Relaxed crystal structures

NbMoCN (Pmm2), relaxed in r2SCAN:
{"group": "Pmm2", "cell": {"a": 2.841, "b": 2.943, "c": 5.079}, "sites": [["Nb", "1a", 0, 0, 0], ["Mo", "1b", 0, 0.5, 0.5006], ["C", "1c", 0.5, 0, 0.338], ["N", "1d", 0.5, 0.5, 0.834]]}

NbMoCN (Pmm2), relaxed in PBEsol:
{"group": "Pmm2", "cell": {"a": 2.826, "b": 2.923, "c": 5.046}, "sites": [["Nb", "1a", 0, 0, 0], ["Mo", "1b", 0, 0.5, 0.5019], ["C", "1c", 0.5, 0, 0.3391], ["N", "1d", 0.5, 0.5, 0.8335]]}

NbW3C3N (Pmm2), relaxed in r2SCAN:
{"group": "Pmm2", "cell": {"a": 2.843, "b": 2.925, "c": 10.129}, "sites": [["Nb", "1a", 0, 0, 0], ["W", "1b", 0, 0.5, 0.2529], ["W", "1a", 0, 0, 0.5019], ["W", "1b", 0, 0.5, 0.749], ["C", "1c", 0.5, 0, 0.1709], ["C", "1d", 0.5, 0.5, 0.4196], ["C", "1c", 0.5, 0, 0.6675], ["N", "1d", 0.5, 0.5, 0.9126]]}

TaMoCN (Pmm2), relaxed in r2SCAN:
{"group": "Pmm2", "cell": {"a": 2.845, "b": 2.937, "c": 5.069}, "sites": [["Ta", "1a", 0, 0, 0], ["Mo", "1b", 0, 0.5, 0.4982], ["C", "1c", 0.5, 0, 0.3342], ["N", "1d", 0.5, 0.5, 0.8368]]}

TaW2C2N (Amm2), relaxed in r2SCAN:
{"group": "Amm2", "cell": {"a": 2.849, "b": 2.926, "c": 15.184}, "sites": [["Ta", "2a", 0, 0, 0], ["W", "2a", 0, 0, 0.3324], ["W", "2a", 0, 0, 0.6675], ["C", "2b", 0.5, 0, 0.1123], ["C", "2b", 0.5, 0, 0.7784], ["N", "2b", 0.5, 0, 0.443]]}

TaMoCN (P3m1), relaxed in r2SCAN:
{"group": "P3m1", "cell": {"a": 2.927, "c": 5.721}, "sites": [["Ta", "1a", 0, 0, 0], ["Mo", "1a", 0, 0, 0.4978], ["C", "1b", "1/3", "2/3", 0.2618], ["N", "1b", "1/3", "2/3", 0.7417]]}

TaMoCN (Cm), relaxed in r2SCAN:
{"group": "Cm", "cell": {"a": 7.651, "b": 2.934, "c": 5.695, "beta": 138.4}, "sites": [["Ta", "2a", 0, 0, 0], ["Mo", "2a", -0.0081, 0, 0.4906], ["C", "2a", 0.3342, 0, 0.0877], ["N", "2a", 0.3273, 0, 0.5759]]}

Ta2MoCN2 (Amm2), relaxed in r2SCAN:
{"group": "Amm2", "cell": {"a": 2.859, "b": 2.939, "c": 15.212}, "sites": [["Mo", "2a", 0, 0, 0], ["Ta", "2a", 0, 0, 0.3341], ["Ta", "2a", 0, 0, 0.6655], ["N", "2b", 0.5, 0, 0.1123], ["N", "2b", 0.5, 0, 0.7768], ["C", "2b", 0.5, 0, 0.4456]]}

TaNbMo2C2N2 (Pmm2), relaxed in r2SCAN:
{"group": "Pmm2", "cell": {"a": 2.843, "b": 2.94, "c": 10.147}, "sites": [["Ta", "1a", 0, 0, 0], ["Mo", "1b", 0, 0.5, 0.2492], ["Nb", "1a", 0, 0, 0.4992], ["Mo", "1b", 0, 0.5, 0.7493], ["C", "1c", 0.5, 0, 0.1669], ["N", "1d", 0.5, 0.5, 0.4162], ["C", "1c", 0.5, 0, 0.6683], ["N", "1d", 0.5, 0.5, 0.9185]]}

TaNbMo2C2N2 (P3m1), relaxed in r2SCAN:
{"group": "P3m1", "cell": {"a": 2.943, "c": 11.228}, "sites": [["Nb", "1c", "2/3", "1/3", 0], ["N", "1a", 0, 0, 0.1231], ["Ta", "1b", "1/3", "2/3", 0.2503], ["C", "1a", 0, 0, 0.381], ["Mo", "1b", "1/3", "2/3", 0.5025], ["C", "1a", 0, 0, 0.6309], ["Mo", "1b", "1/3", "2/3", 0.7517], ["N", "1a", 0, 0, 0.8737]]}
